Relaxed structures from a DFT study of Si on Ga's site at the intrinsic stacking fault on (111) in GaSb (F-43m)

They can include metastable forms and reference structures, such as a clean host or a free molecule. Learned potentials proposed many of the starting structures, and made any amorphous part.

A guest at one site (Ga95Sb96Si, charge +1), relaxed in r2SCAN:
192
Lattice="13.009 -7.5107 0 0 15.0215 0 0 0 28.3559" pbc="T T T"
Sb 6.504 -3.756 2.638
Sb 10.838 -3.755 2.633
Sb -0.001 0 2.634
Sb 4.336 0 2.634
Sb 8.673 -0.001 2.638
Sb 2.168 3.756 2.634
Sb 6.506 3.757 2.633
Sb 10.839 3.755 2.637
Sb -0.001 7.511 2.638
Sb 4.335 7.512 2.638
Sb 8.671 7.51 2.637
Sb 2.167 11.264 2.633
Ga 8.673 -5.008 3.519
Ga 13.007 -5.006 3.51
Ga 6.504 -1.252 3.517
Ga 10.842 -1.253 3.52
Ga 4.338 2.505 3.511
Ga 8.671 2.503 3.52
Ga 2.168 6.259 3.517
Ga 6.503 6.259 3.519
Ga 10.841 6.259 3.516
Ga -0.001 10.016 3.519
Ga 4.336 10.016 3.52
Ga 2.168 13.768 3.51
Sb 13.003 -5.005 6.168
Sb 6.504 -1.253 6.175
Sb 10.841 -1.253 6.179
Sb 4.339 2.506 6.168
Sb 8.67 2.501 6.178
Sb 13.007 2.505 6.178
Sb 2.167 6.259 6.175
Sb 6.501 6.258 6.178
Sb 10.838 6.258 6.174
Sb 4.335 10.016 6.179
Sb 8.672 10.012 6.178
Sb 2.166 13.764 6.168
Ga 2.167 1.252 7.022
Ga 4.336 -2.5 7.058
Ga 8.672 -2.505 7.055
Ga 6.5 1.249 7.058
Ga 10.84 1.251 7.059
Ga 0.003 5.006 7.058
Ga 4.331 5.006 7.058
Ga 8.671 5.006 7.054
Ga 13.007 5.011 7.057
Ga 2.167 8.763 7.055
Ga 6.503 8.762 7.059
Ga 10.843 8.759 7.057
Sb 10.84 -6.259 9.718
Sb 8.668 -2.503 9.71
Sb 13.007 -2.506 9.719
Sb 2.166 1.251 9.681
Sb 6.501 1.251 9.719
Sb 10.839 1.251 9.716
Sb 4.334 5.005 9.719
Sb 8.673 5.008 9.71
Sb 13.008 5.007 9.718
Sb 2.166 8.759 9.71
Sb 6.503 8.762 9.716
Sb 4.333 12.518 9.719
Ga 6.504 -3.755 10.601
Ga 10.836 -3.754 10.594
Ga 0.014 0.009 10.581
Ga 4.319 0.009 10.583
Ga 8.67 -0.002 10.601
Ga 2.167 3.736 10.583
Ga 6.507 3.757 10.594
Ga 10.839 3.756 10.601
Ga 0 7.51 10.601
Ga 4.333 7.51 10.601
Ga 8.672 7.509 10.601
Ga 2.167 11.261 10.594
Sb 6.491 -3.744 13.272
Sb 10.823 -3.747 13.265
Sb 0.027 0.015 13.283
Sb 4.307 0.015 13.284
Sb 8.654 0.003 13.272
Sb 2.166 3.723 13.284
Sb 6.52 3.764 13.265
Sb 10.852 3.767 13.272
Sb 0.003 7.493 13.272
Sb 4.33 7.493 13.272
Sb 8.689 7.515 13.272
Sb 2.167 11.246 13.265
Ga 10.839 -6.23 14.188
Ga 8.658 -2.498 14.179
Ga 12.98 -2.52 14.188
Si 2.166 1.251 14.164
Ga 6.502 1.281 14.188
Ga 10.838 1.25 14.17
Ga 4.361 4.991 14.188
Ga 8.683 5.013 14.178
Ga 2.166 8.747 14.179
Ga 6.503 8.761 14.17
Ga 0.024 12.501 14.188
Ga 4.308 12.501 14.189
Sb 10.831 -6.252 16.846
Sb 8.673 -2.503 16.842
Sb 12.998 -2.497 16.846
Sb 2.17 1.253 16.802
Sb 6.517 1.259 16.846
Sb 10.842 1.252 16.836
Sb 4.349 5.014 16.846
Sb 8.675 5.008 16.842
Sb 2.169 8.762 16.842
Sb 6.506 8.763 16.836
Sb 0.002 12.505 16.846
Sb 4.337 12.505 16.847
Ga 6.513 -3.76 17.734
Ga 10.837 -3.752 17.743
Ga 4.36 -0.012 17.709
Ga 8.683 -0.002 17.735
Ga 2.17 3.781 17.709
Ga 6.512 3.76 17.743
Ga 10.836 3.75 17.734
Ga 0 7.52 17.735
Ga 4.34 7.52 17.735
Ga 8.667 7.508 17.734
Ga 12.991 7.5 17.708
Ga 2.17 11.26 17.743
Sb 6.504 -3.756 20.382
Sb 10.839 -3.753 20.388
Sb 0.012 0.006 20.363
Sb 4.327 0.006 20.364
Sb 8.674 0.002 20.382
Sb 2.17 3.744 20.364
Sb 6.509 3.758 20.388
Sb 10.844 3.754 20.382
Sb -0.001 7.51 20.382
Sb 4.34 7.51 20.382
Sb 8.674 7.513 20.382
Sb 2.169 11.263 20.389
Ga 8.672 -5.006 21.269
Ga 2.17 -1.253 21.262
Ga 6.502 -1.248 21.253
Ga 10.841 -1.249 21.269
Ga 0 2.505 21.262
Ga 4.34 2.505 21.262
Ga 8.677 2.505 21.269
Ga 2.17 6.254 21.253
Ga 6.508 6.262 21.269
Ga 10.848 6.262 21.252
Ga 0.001 10.012 21.269
Ga 4.339 10.013 21.27
Sb 8.673 -5.006 23.92
Sb 10.841 -1.251 23.921
Sb 2.17 -1.25 23.915
Sb 6.501 -1.248 23.909
Sb 0.003 2.503 23.915
Sb 4.337 2.504 23.915
Sb 8.675 2.504 23.92
Sb 2.17 6.254 23.909
Sb 6.507 6.26 23.92
Sb 10.848 6.262 23.908
Sb 0.001 10.013 23.92
Sb 4.338 10.014 23.921
Ga 10.843 -6.258 24.798
Ga 4.338 -2.502 24.799
Ga 8.67 -2.5 24.797
Ga 2.17 1.253 24.8
Ga 6.506 1.253 24.799
Ga 10.843 1.252 24.804
Ga 0.002 5.007 24.799
Ga 4.338 5.008 24.799
Ga 8.679 5.011 24.796
Ga 2.17 8.758 24.797
Ga 6.506 8.763 24.804
Ga 0.002 12.519 24.799
Sb 10.841 -6.259 27.453
Sb 4.337 -2.503 27.453
Sb 8.67 -2.502 27.452
Sb 2.169 1.252 27.454
Sb 6.505 1.252 27.453
Sb 10.841 1.252 27.458
Sb 0.001 5.007 27.453
Sb 4.337 5.008 27.453
Sb 8.676 5.009 27.451
Sb 2.169 8.759 27.452
Sb 6.505 8.763 27.457
Sb 0.001 12.518 27.453
Ga 6.505 -3.754 28.338
Ga 10.84 -3.754 28.332
Ga 0.001 0.001 28.334
Ga 4.337 0.001 28.335
Ga 8.673 0.001 28.338
Ga 2.169 3.756 28.335
Ga 6.508 3.757 28.332
Ga 10.842 3.756 28.337
Ga 0.001 7.511 28.338
Ga 4.337 7.511 28.338
Ga 8.674 7.511 28.337
Ga 2.169 11.264 28.332

A guest at one site (Ga95Sb96Si, charge +1), relaxed in r2SCAN:
192
Lattice="13.009 -7.5107 0 0 15.0215 0 0 0 28.3559" pbc="T T T"
Sb 6.512 -3.76 2.641
Sb 10.84 -3.753 2.634
Sb 0 0 2.631
Sb 4.34 -0.001 2.634
Sb 8.673 0 2.632
Sb 2.169 3.758 2.635
Sb 6.497 3.751 2.642
Sb 10.839 3.753 2.634
Sb 0 7.519 2.641
Sb 4.336 7.511 2.632
Sb 8.67 7.51 2.635
Sb 2.171 11.264 2.634
Ga 8.682 -5.012 3.527
Ga 2.17 -1.252 3.504
Ga 6.508 -1.254 3.515
Ga 10.842 -1.248 3.515
Ga 0 2.505 3.504
Ga 4.328 2.498 3.527
Ga 8.67 2.502 3.515
Ga 2.168 6.263 3.515
Ga 6.502 6.257 3.515
Ga 10.84 6.258 3.504
Ga 0.001 10.025 3.526
Ga 4.341 10.013 3.515
Sb 8.681 -5.012 6.192
Sb 2.178 -1.258 6.164
Sb 6.51 -1.255 6.173
Sb 10.84 -1.246 6.173
Sb 0 2.515 6.164
Sb 4.328 2.498 6.193
Sb 8.667 2.5 6.173
Sb 2.169 6.265 6.173
Sb 6.498 6.256 6.173
Sb 10.83 6.253 6.164
Sb 0 10.024 6.192
Sb 4.342 10.01 6.173
Ga 10.864 -6.272 7.042
Ga 2.146 1.239 7.042
Ga 0 12.544 7.041
Ga 4.346 -2.509 7.051
Ga 8.68 -2.503 7.06
Ga 6.502 1.246 7.061
Ga 10.838 1.257 7.06
Ga 0.001 5.018 7.051
Ga 4.33 5.007 7.061
Ga 8.663 5.001 7.051
Ga 2.172 8.768 7.06
Ga 6.508 8.757 7.061
Sb 10.865 -6.274 9.726
Sb 4.351 -2.513 9.705
Sb 8.684 -2.514 9.714
Sb 2.142 1.237 9.726
Sb 6.489 1.246 9.715
Sb 10.843 1.267 9.715
Sb 0 5.024 9.705
Sb 4.324 4.997 9.715
Sb 8.657 4.998 9.705
Sb 2.165 8.778 9.715
Sb 6.519 8.757 9.715
Sb -0.001 12.547 9.726
Ga 6.517 -3.762 10.613
Ga 10.866 -3.74 10.626
Si 0 0 10.606
Ga 4.337 -0.03 10.626
Ga 8.673 0 10.612
Ga 6.492 3.748 10.614
Ga 2.143 3.771 10.626
Ga 10.816 3.769 10.626
Ga 0 7.525 10.613
Ga 4.337 7.511 10.612
Ga 8.672 7.481 10.626
Ga 2.193 11.28 10.625
Sb -0.001 -0.001 13.244
Sb 6.504 -3.756 13.278
Sb 10.84 -3.742 13.285
Sb 4.348 -0.008 13.285
Sb 8.672 -0.001 13.279
Sb 10.828 3.748 13.285
Sb 2.167 3.769 13.285
Sb 6.503 3.754 13.279
Sb -0.001 7.511 13.278
Sb 4.336 7.51 13.279
Sb 8.66 7.503 13.285
Sb 2.18 11.259 13.284
Ga 8.663 -2.5 14.178
Ga 13.008 -2.498 14.185
Ga 10.839 1.241 14.178
Ga 2.189 1.264 14.151
Ga 6.511 1.255 14.179
Ga 4.343 5.011 14.179
Ga 8.665 5.003 14.185
Ga 2.167 8.752 14.178
Ga 6.495 8.766 14.178
Ga 10.817 8.775 14.151
Ga -0.001 12.491 14.151
Ga 4.341 12.514 14.185
Sb 10.85 -6.264 16.822
Sb 4.34 -2.505 16.845
Sb 8.674 -2.503 16.841
Sb 2.161 1.247 16.823
Sb 6.505 1.252 16.842
Sb 10.842 1.252 16.841
Sb 0.001 5.011 16.845
Sb 4.337 5.008 16.842
Sb 8.67 5.005 16.846
Sb 2.169 8.763 16.841
Sb 6.506 8.762 16.842
Sb 0.001 12.528 16.822
Ga 6.509 -3.757 17.732
Ga 10.843 -3.758 17.722
Ga 0.001 0.001 17.73
Ga 4.335 0.001 17.722
Ga 8.674 0.001 17.731
Ga 2.169 3.753 17.722
Ga 6.503 3.754 17.732
Ga 10.845 3.758 17.721
Ga 0.002 7.515 17.732
Ga 4.338 7.511 17.731
Ga 8.677 7.512 17.722
Ga 2.167 11.269 17.721
Sb 6.505 -3.756 20.381
Sb 10.841 -3.759 20.374
Sb 0 0 20.38
Sb 4.334 0.002 20.374
Sb 8.673 0 20.38
Sb 2.169 3.751 20.374
Sb 6.505 3.755 20.381
Sb 10.845 3.757 20.374
Sb 0.001 7.511 20.381
Sb 4.337 7.511 20.38
Sb 8.676 7.513 20.374
Sb 2.165 11.267 20.373
Ga 8.674 -5.007 21.261
Ga 2.17 -1.252 21.261
Ga 6.503 -1.25 21.258
Ga 10.842 -1.255 21.258
Ga 0.001 2.505 21.261
Ga 4.337 2.503 21.262
Ga 8.676 2.505 21.258
Ga 2.169 6.256 21.259
Ga 6.508 6.26 21.258
Ga 10.841 6.258 21.261
Ga 0.001 10.015 21.261
Ga 4.335 10.016 21.258
Sb 8.674 -5.008 23.915
Sb 2.169 -1.252 23.916
Sb 6.504 -1.251 23.913
Sb 10.842 -1.254 23.913
Sb 0.001 2.504 23.916
Sb 4.337 2.503 23.915
Sb 8.675 2.504 23.913
Sb 2.169 6.257 23.913
Sb 6.507 6.26 23.913
Sb 10.841 6.258 23.916
Sb 0.001 10.014 23.915
Sb 4.336 10.015 23.913
Ga 10.842 -6.259 24.797
Ga 4.338 -2.504 24.799
Ga 8.673 -2.503 24.795
Ga 2.169 1.252 24.797
Ga 6.506 1.253 24.795
Ga 10.842 1.251 24.795
Ga 0.001 5.008 24.799
Ga 4.338 5.008 24.795
Ga 8.673 5.007 24.799
Ga 2.169 8.762 24.795
Ga 6.505 8.763 24.795
Ga 0.001 12.518 24.797
Sb 10.841 -6.259 27.452
Sb 4.339 -2.505 27.456
Sb 8.673 -2.504 27.451
Sb 2.169 1.252 27.453
Sb 6.505 1.252 27.451
Sb 10.841 1.251 27.451
Sb 0.001 5.01 27.456
Sb 4.337 5.007 27.451
Sb 8.671 5.006 27.456
Sb 2.169 8.762 27.451
Sb 6.505 8.763 27.451
Sb 0 12.517 27.452
Ga 6.509 -3.757 28.337
Ga 10.841 -3.755 28.332
Ga 0.001 0 28.33
Ga 4.338 0.001 28.332
Ga 8.674 0 28.331
Ga 2.17 3.756 28.333
Ga 6.502 3.753 28.338
Ga 10.842 3.754 28.332
Ga 0.001 7.515 28.337
Ga 4.337 7.511 28.331
Ga 8.672 7.511 28.332
Ga 2.169 11.265 28.332

A guest at one site (Ga95Sb96Si, charge +1), relaxed in r2SCAN:
192
Lattice="13.009 -7.5107 0 0 15.0215 0 0 0 28.3559" pbc="T T T"
Sb 6.501 -3.754 2.634
Sb 10.841 -3.755 2.636
Sb 0 0 2.638
Sb 4.336 0 2.637
Sb 8.673 0 2.641
Sb 2.168 3.755 2.637
Sb 6.508 3.757 2.635
Sb 10.841 3.755 2.637
Sb 0 7.507 2.635
Sb 4.337 7.511 2.641
Sb 8.672 7.511 2.636
Sb 2.168 11.266 2.636
Ga 8.671 -5.006 3.515
Ga 2.169 -1.252 3.518
Ga 6.504 -1.252 3.521
Ga 10.842 -1.252 3.521
Ga 0 2.504 3.519
Ga 4.339 2.505 3.516
Ga 8.674 2.504 3.522
Ga 2.169 6.258 3.521
Ga 6.506 6.259 3.521
Ga 10.841 6.259 3.518
Ga 0.001 10.012 3.516
Ga 4.336 10.015 3.521
Sb 8.67 -5.006 6.172
Sb 2.169 -1.253 6.174
Sb 6.504 -1.253 6.177
Sb 10.842 -1.252 6.178
Sb 0 2.504 6.174
Sb 4.339 2.504 6.173
Sb 8.672 2.503 6.178
Sb 2.168 6.259 6.178
Sb 6.505 6.258 6.178
Sb 10.84 6.258 6.174
Sb 0 10.011 6.172
Sb 4.337 10.014 6.177
Ga 10.839 -6.258 7.049
Ga 2.17 1.253 7.049
Ga 0 12.515 7.049
Ga 4.336 -2.503 7.059
Ga 8.674 -2.504 7.058
Ga 6.504 1.251 7.058
Ga 10.841 1.252 7.058
Ga 0.001 5.007 7.059
Ga 4.336 5.007 7.059
Ga 8.673 5.007 7.06
Ga 2.169 8.763 7.058
Ga 6.505 8.762 7.058
Sb 10.836 -6.257 9.705
Sb 4.335 -2.504 9.716
Sb 8.674 -2.504 9.715
Sb 6.503 1.25 9.715
Sb 2.172 1.253 9.705
Sb 10.84 1.252 9.715
Sb 0 5.006 9.716
Sb 4.334 5.006 9.715
Sb 8.673 5.007 9.716
Sb 2.168 8.763 9.715
Sb 6.505 8.761 9.714
Sb 0 12.513 9.705
Ga 6.506 -3.756 10.596
Ga 10.842 -3.758 10.6
Ga 0 0 10.564
Ga 4.334 0 10.6
Ga 8.673 0 10.6
Ga 2.167 3.752 10.601
Ga 6.504 3.754 10.597
Ga 10.843 3.757 10.601
Ga 0 7.511 10.597
Ga 4.337 7.51 10.6
Ga 8.675 7.511 10.6
Ga 2.167 11.268 10.6
Sb 0 -0.001 13.24
Sb 6.506 -3.757 13.268
Sb 10.841 -3.757 13.278
Sb 4.334 -0.001 13.278
Sb 8.672 -0.001 13.274
Sb 2.167 3.753 13.279
Sb 6.503 3.754 13.27
Sb 10.841 3.756 13.278
Sb -0.001 7.512 13.269
Sb 4.336 7.51 13.274
Sb 8.674 7.51 13.278
Sb 2.167 11.266 13.278
Ga 10.856 -6.269 14.147
Ga 2.151 1.241 14.147
Ga -0.001 12.535 14.147
Ga 8.67 -2.506 14.163
Ga 13.007 -2.502 14.158
Ga 6.503 1.252 14.163
Ga 10.841 1.25 14.164
Ga 4.336 5.005 14.164
Ga 8.669 5.005 14.158
Ga 2.166 8.76 14.163
Ga 6.504 8.763 14.163
Ga 4.338 12.515 14.158
Sb 10.869 -6.274 16.845
Sb 4.353 -2.513 16.828
Sb 8.686 -2.515 16.832
Sb 2.142 1.236 16.845
Sb 6.489 1.247 16.833
Sb 10.847 1.268 16.833
Sb 0.001 5.026 16.828
Sb 4.326 4.995 16.833
Sb 8.658 4.998 16.828
Sb 2.165 8.778 16.832
Sb 6.522 8.759 16.832
Sb 0.001 12.549 16.845
Ga 6.519 -3.762 17.734
Ga 10.867 -3.74 17.744
Si 0.002 0.001 17.725
Ga 4.339 -0.028 17.745
Ga 8.675 0.001 17.727
Ga 6.493 3.748 17.735
Ga 2.145 3.771 17.745
Ga 10.818 3.77 17.745
Ga 0.002 7.526 17.735
Ga 4.339 7.511 17.727
Ga 8.673 7.483 17.744
Ga 2.195 11.279 17.745
Sb 0 0 20.346
Sb 6.506 -3.756 20.381
Sb 10.833 -3.748 20.387
Sb 4.348 0.003 20.387
Sb 8.673 0 20.377
Sb 10.839 3.744 20.387
Sb 2.178 3.763 20.388
Sb 6.505 3.755 20.383
Sb 0.001 7.511 20.383
Sb 4.337 7.511 20.377
Sb 8.662 7.514 20.387
Sb 2.171 11.255 20.387
Ga 2.19 -1.264 21.247
Ga 0.001 2.529 21.248
Ga 10.82 6.246 21.248
Ga 8.669 -5.004 21.274
Ga 6.514 -1.256 21.271
Ga 10.841 -1.242 21.272
Ga 4.342 2.506 21.276
Ga 8.666 2.498 21.272
Ga 2.17 6.269 21.272
Ga 6.497 6.255 21.272
Ga 0.001 10.01 21.275
Ga 4.345 10.009 21.271
Sb 8.671 -5.006 23.924
Sb 6.505 -1.25 23.921
Sb 10.84 -1.252 23.921
Sb 2.158 -1.245 23.904
Sb 0.001 2.491 23.905
Sb 4.339 2.504 23.925
Sb 8.675 2.502 23.922
Sb 2.171 6.259 23.922
Sb 6.505 6.26 23.921
Sb 10.852 6.265 23.905
Sb 0.001 10.013 23.925
Sb 4.336 10.014 23.921
Ga 10.84 -6.257 24.802
Ga 4.332 -2.5 24.792
Ga 8.673 -2.502 24.807
Ga 2.171 1.253 24.803
Ga 6.507 1.252 24.808
Ga 10.842 1.251 24.808
Ga 0.001 5.002 24.793
Ga 4.339 5.008 24.808
Ga 8.679 5.01 24.793
Ga 2.17 8.762 24.808
Ga 6.504 8.763 24.807
Ga 0.001 12.517 24.803
Sb 4.332 -2.501 27.448
Sb 0.001 5.002 27.448
Sb 8.678 5.01 27.448
Sb 10.842 -6.259 27.455
Sb 8.672 -2.503 27.459
Sb 2.167 1.251 27.456
Sb 6.506 1.252 27.459
Sb 10.841 1.251 27.459
Sb 4.338 5.008 27.46
Sb 2.169 8.762 27.459
Sb 6.504 8.763 27.458
Sb 0 12.519 27.455
Ga 6.501 -3.753 28.335
Ga 10.842 -3.755 28.338
Ga 0 0.001 28.34
Ga 4.337 0 28.338
Ga 8.674 0 28.343
Ga 2.169 3.755 28.339
Ga 6.509 3.758 28.336
Ga 10.842 3.756 28.339
Ga 0.001 7.506 28.336
Ga 4.337 7.511 28.343
Ga 8.673 7.511 28.338
Ga 2.169 11.267 28.338

A guest at one site (Ga95Sb96Si, charge +1), relaxed in r2SCAN:
192
Lattice="13.009 -7.5107 0 0 15.0215 0 0 0 28.3559" pbc="T T T"
Ga 6.51 3.758 -0.002
Ga 2.169 11.261 -0.002
Sb 6.504 -3.756 2.644
Sb 10.839 -3.754 2.646
Sb 0.011 0.006 2.628
Sb 4.326 0.006 2.628
Sb 8.673 0.001 2.644
Sb 2.168 3.743 2.628
Sb 6.506 3.757 2.647
Sb 10.842 3.754 2.644
Sb -0.001 7.51 2.644
Sb 4.338 7.511 2.644
Sb 8.673 7.512 2.644
Sb 2.168 11.264 2.647
Ga 8.672 -5.007 3.53
Ga 2.169 -1.253 3.526
Ga 10.84 -1.25 3.53
Ga 6.5 -1.248 3.516
Ga -0.001 2.505 3.526
Ga 4.339 2.505 3.526
Ga 8.675 2.504 3.53
Ga 2.169 6.254 3.516
Ga 6.506 6.261 3.53
Ga 10.847 6.262 3.516
Ga 0 10.013 3.53
Ga 4.338 10.014 3.531
Sb 8.673 -5.007 6.181
Sb 2.169 -1.251 6.179
Sb 10.841 -1.251 6.181
Sb 6.5 -1.249 6.172
Sb 0.001 2.503 6.179
Sb 4.336 2.503 6.179
Sb 8.674 2.504 6.182
Sb 2.169 6.254 6.172
Sb 6.506 6.259 6.182
Sb 10.846 6.261 6.172
Sb 0 10.014 6.182
Sb 4.337 10.014 6.182
Ga 10.842 -6.259 7.061
Ga 4.337 -2.503 7.062
Ga 8.67 -2.501 7.058
Ga 2.169 1.252 7.064
Ga 6.505 1.252 7.062
Ga 10.842 1.252 7.065
Ga 0.001 5.007 7.061
Ga 4.337 5.007 7.062
Ga 8.677 5.009 7.058
Ga 2.169 8.759 7.059
Ga 6.506 8.763 7.065
Ga 0.001 12.518 7.062
Sb 10.841 -6.26 9.714
Sb 4.337 -2.504 9.714
Sb 8.671 -2.503 9.712
Sb 2.168 1.251 9.716
Sb 6.505 1.251 9.714
Sb 10.841 1.251 9.718
Sb 0.001 5.007 9.714
Sb 4.336 5.007 9.714
Sb 8.675 5.008 9.712
Sb 2.168 8.76 9.712
Sb 6.505 8.762 9.718
Sb 0 12.518 9.714
Ga 6.506 -3.755 10.602
Ga 10.841 -3.755 10.597
Ga 0.001 0 10.601
Ga 4.337 0 10.601
Ga 8.673 -0.001 10.602
Ga 2.169 3.755 10.601
Ga 6.507 3.756 10.597
Ga 10.841 3.756 10.602
Ga 0.002 7.51 10.602
Ga 4.337 7.511 10.602
Ga 8.674 7.51 10.602
Ga 2.169 11.265 10.597
Sb 6.506 -3.755 13.273
Sb 10.841 -3.756 13.268
Sb 4.337 -0.001 13.272
Sb 8.673 -0.003 13.273
Sb 2.168 3.755 13.272
Sb 6.504 3.754 13.269
Sb 10.839 3.755 13.273
Sb 0.002 7.511 13.273
Sb 4.335 7.511 13.273
Sb 8.673 7.508 13.273
Sb 2.168 11.266 13.269
Sb -0.001 15.02 13.272
Ga 10.84 -6.26 14.159
Ga 8.675 -2.507 14.164
Ga 13.007 -2.505 14.159
Ga 2.167 1.251 14.157
Ga 6.504 1.251 14.16
Ga 10.84 1.25 14.159
Ga 4.337 5.006 14.159
Ga 8.669 5.004 14.165
Ga 2.168 8.765 14.165
Ga 6.504 8.761 14.159
Ga 0 12.516 14.16
Ga 4.335 12.516 14.16
Sb 4.34 -2.505 16.832
Sb 8.681 -2.508 16.837
Sb 2.169 1.252 16.829
Sb 6.508 1.251 16.831
Sb 10.842 1.252 16.83
Sb 0.001 5.01 16.831
Sb 4.338 5.01 16.831
Sb 8.666 5.003 16.838
Sb 2.17 8.771 16.838
Sb 6.506 8.763 16.83
Sb 10.839 8.761 16.831
Sb -0.001 12.516 16.831
Ga 6.51 -3.756 17.715
Ga 10.852 -3.76 17.726
Ga 0 -0.001 17.706
Ga 4.339 0 17.705
Ga 8.677 -0.002 17.715
Ga 2.17 3.757 17.705
Ga 6.497 3.75 17.727
Ga 10.839 3.754 17.716
Ga 0.003 7.515 17.715
Ga 4.337 7.515 17.716
Ga 8.672 7.508 17.715
Ga 2.17 11.277 17.727
Sb 6.51 -3.759 20.371
Sb 10.85 -3.761 20.389
Sb 4.346 -0.006 20.363
Sb 8.678 -0.003 20.371
Sb 6.495 3.75 20.39
Sb 2.169 3.767 20.362
Sb 10.836 3.752 20.371
Sb 0 7.517 20.371
Sb 4.337 7.517 20.371
Sb 8.668 7.507 20.371
Sb 12.999 7.504 20.363
Sb 2.168 11.276 20.39
Ga 2.169 -1.226 21.241
Ga 0.023 2.491 21.239
Ga 4.314 2.49 21.241
Ga 6.514 -1.257 21.251
Ga 10.848 -1.252 21.256
Ga 8.67 2.498 21.257
Ga 13.006 2.509 21.257
Ga 2.169 6.27 21.25
Ga 6.499 6.259 21.257
Ga 10.832 6.253 21.251
Ga 4.34 10.02 21.257
Ga 8.676 10.009 21.256
Sb 8.687 -5.012 23.912
Sb 6.52 -1.261 23.907
Sb 10.853 -1.262 23.912
Sb 2.168 -1.223 23.926
Sb 0.025 2.489 23.925
Sb 4.311 2.49 23.926
Sb 8.658 2.498 23.913
Sb 6.493 6.249 23.912
Sb 2.168 6.277 23.907
Sb 10.826 6.25 23.907
Sb 0.003 10.03 23.913
Sb 4.334 10.03 23.913
Ga 4.361 -2.491 24.821
Ga 8.687 -2.511 24.808
Ga 6.506 1.224 24.821
Si 2.168 1.253 24.803
Ga 10.841 1.252 24.805
Ga 0.024 5.022 24.821
Ga 4.313 5.024 24.821
Ga 8.66 5 24.808
Ga 12.984 5.02 24.821
Ga 10.84 8.735 24.821
Ga 2.169 8.778 24.809
Ga 6.505 8.763 24.806
Sb 2.168 1.253 27.426
Sb 8.673 -2.504 27.459
Sb 13 -2.495 27.465
Sb 6.515 1.255 27.466
Sb 10.841 1.252 27.457
Sb 4.345 5.015 27.466
Sb 8.672 5.007 27.459
Sb 13.006 4.996 27.466
Sb 2.168 8.763 27.459
Sb 6.505 8.763 27.457
Sb 10.83 8.766 27.466
Sb 4.339 12.507 27.466
Ga 4.358 -0.012 28.328
Ga 2.168 3.782 28.328
Ga 12.988 7.498 28.327
Ga 6.513 -3.76 28.351
Ga 10.836 -3.753 28.353
Ga 8.682 -0.004 28.35
Ga 10.833 3.75 28.351
Ga 0 7.521 28.35
Ga 4.337 7.521 28.351
Ga 8.664 7.506 28.351
